Relaxed surfaces of Mg2SbN3 (Cmc21)

Miller indices refer to the conventional cell with roughly a = 10.3 Å, b = 6.0 Å, c = 5.4 Å. A slab's termination, or an adsorbate's site, needn't be the most stable one. Unless it was free, the lattice is the bulk crystal's, which may come from another functional.

A (100) slab (8 Mg, 12 N and 4 Sb atoms), relaxed in r2SCAN:
24
Lattice="5.3568 0 0 0 5.8967 0 0 0 22.9424" pbc="T T F"
N 4.744 1.934 7.251
Mg 2.747 2.079 7.32
Mg 0.068 3.817 7.32
N 2.066 3.963 7.251
N 2.007 0.902 8.888
Sb 5.318 1.039 8.877
Sb 2.64 4.858 8.877
N 4.685 4.995 8.888
N 4.774 1.905 10.55
N 2.096 3.992 10.55
Mg 2.685 2 10.662
Mg 0.007 3.897 10.662
Mg 0.007 0.949 12.281
Mg 2.685 4.948 12.281
N 2.096 1.043 12.393
N 4.774 4.853 12.393
Sb 2.64 1.91 14.065
N 4.685 2.046 14.054
N 2.007 3.85 14.054
Sb 5.318 3.987 14.065
Mg 0.068 0.869 15.623
Mg 2.747 5.027 15.623
N 2.066 1.014 15.691
N 4.744 4.882 15.691

A (001) slab (8 Mg, 12 N and 4 Sb atoms), relaxed in r2SCAN with the first 12 atoms held:
24
Lattice="5.8967 0 0 -2.9483 5.1286 0 0 0 23.0238" pbc="T T F"
N 0.902 0 9.838
N 3.978 1.647 9.914
N 1.029 3.482 9.914
Sb 4.861 0 10.476
Mg 1.992 1.747 10.507
Mg -0.957 3.382 10.507
N 4.994 0 12.517
N 1.919 1.647 12.592
N -1.029 3.482 12.592
Sb 1.036 0 13.154
Mg 3.905 1.747 13.185
Mg 0.957 3.382 13.185
N 4.919 0 7.416
N 1.899 1.663 7.464
N -1.05 3.466 7.464
Mg 3.895 1.711 7.744
Mg 0.946 3.418 7.744
Sb 0.94 0 7.776
N 0.917 0 15.193
N 4 1.609 15.292
N 1.051 3.519 15.292
Mg 2.003 1.755 15.499
Mg -0.945 3.373 15.499
Sb 4.9 0 16.136

A (010) slab (16 Mg, 24 N and 8 Sb atoms), relaxed in r2SCAN:
48
Lattice="5.3568 0 0 0 10.2572 0 0 0 24.3087" pbc="T T F"
N 4.731 0 7.266
N 4.738 3.467 7.325
N 4.738 6.79 7.325
Mg 2.755 3.384 7.435
Mg 2.755 6.873 7.435
Sb 2.851 0 7.524
Sb 5.284 5.129 8.131
N 2.062 1.649 8.192
Mg 0.003 1.745 8.179
Mg 0.003 8.512 8.179
N 2.062 8.609 8.192
N 1.99 5.129 8.296
N 4.688 5.129 10.133
N 4.763 1.653 10.23
Mg 2.682 1.75 10.221
Mg 2.682 8.507 10.221
N 4.763 8.604 10.23
Sb 2.661 5.129 10.258
Sb 5.318 0 11.101
N 2.076 3.485 11.127
N 2.076 6.773 11.127
Mg 5.348 3.391 11.181
Mg 5.348 6.866 11.181
N 2.006 0 11.256
N 4.684 0 13.052
Mg 2.67 3.391 13.128
Mg 2.67 6.866 13.128
Sb 2.64 0 13.208
N 4.754 3.485 13.181
N 4.754 6.773 13.181
N 2.085 1.653 14.079
Mg 0.004 1.75 14.088
Sb 5.339 5.129 14.051
Mg 0.004 8.507 14.088
N 2.085 8.604 14.079
N 2.009 5.129 14.176
N 4.669 5.129 16.013
N 4.741 1.649 16.116
Mg 2.681 1.745 16.13
Mg 2.681 8.512 16.13
N 4.741 8.609 16.116
Sb 2.606 5.129 16.178
Sb 0.173 0 16.785
Mg 0.077 3.384 16.874
Mg 0.077 6.873 16.874
N 2.053 0 17.042
N 2.06 3.467 16.984
N 2.06 6.79 16.984

A (110) slab (8 Mg, 12 N and 4 Sb atoms), relaxed in r2SCAN:
24
Lattice="5.3568 0 0 0 5.9157 0 0 0 22.9797" pbc="T T F"
N 2.049 3.487 7.232
N 4.694 5.428 7.221
Mg 0.052 3.539 7.34
Sb 2.803 5.242 7.467
N 2.059 0.466 8.875
Mg 5.348 0.519 8.915
Mg 2.681 2.414 8.876
N 4.757 2.5 8.996
Sb 5.317 3.494 10.588
N 4.757 5.363 10.64
N 2.003 3.419 10.706
Mg 2.672 5.475 10.665
Mg 5.35 0.479 12.315
N 2.078 0.591 12.339
N 4.681 2.535 12.273
Sb 2.638 2.46 12.392
N 2.079 3.454 13.984
Mg 0.003 3.54 14.104
Mg 2.669 5.434 14.065
N 4.738 5.488 14.105
Sb 0.125 0.712 15.512
Mg 2.731 2.414 15.64
N 4.728 2.467 15.748
N 2.015 0.525 15.759
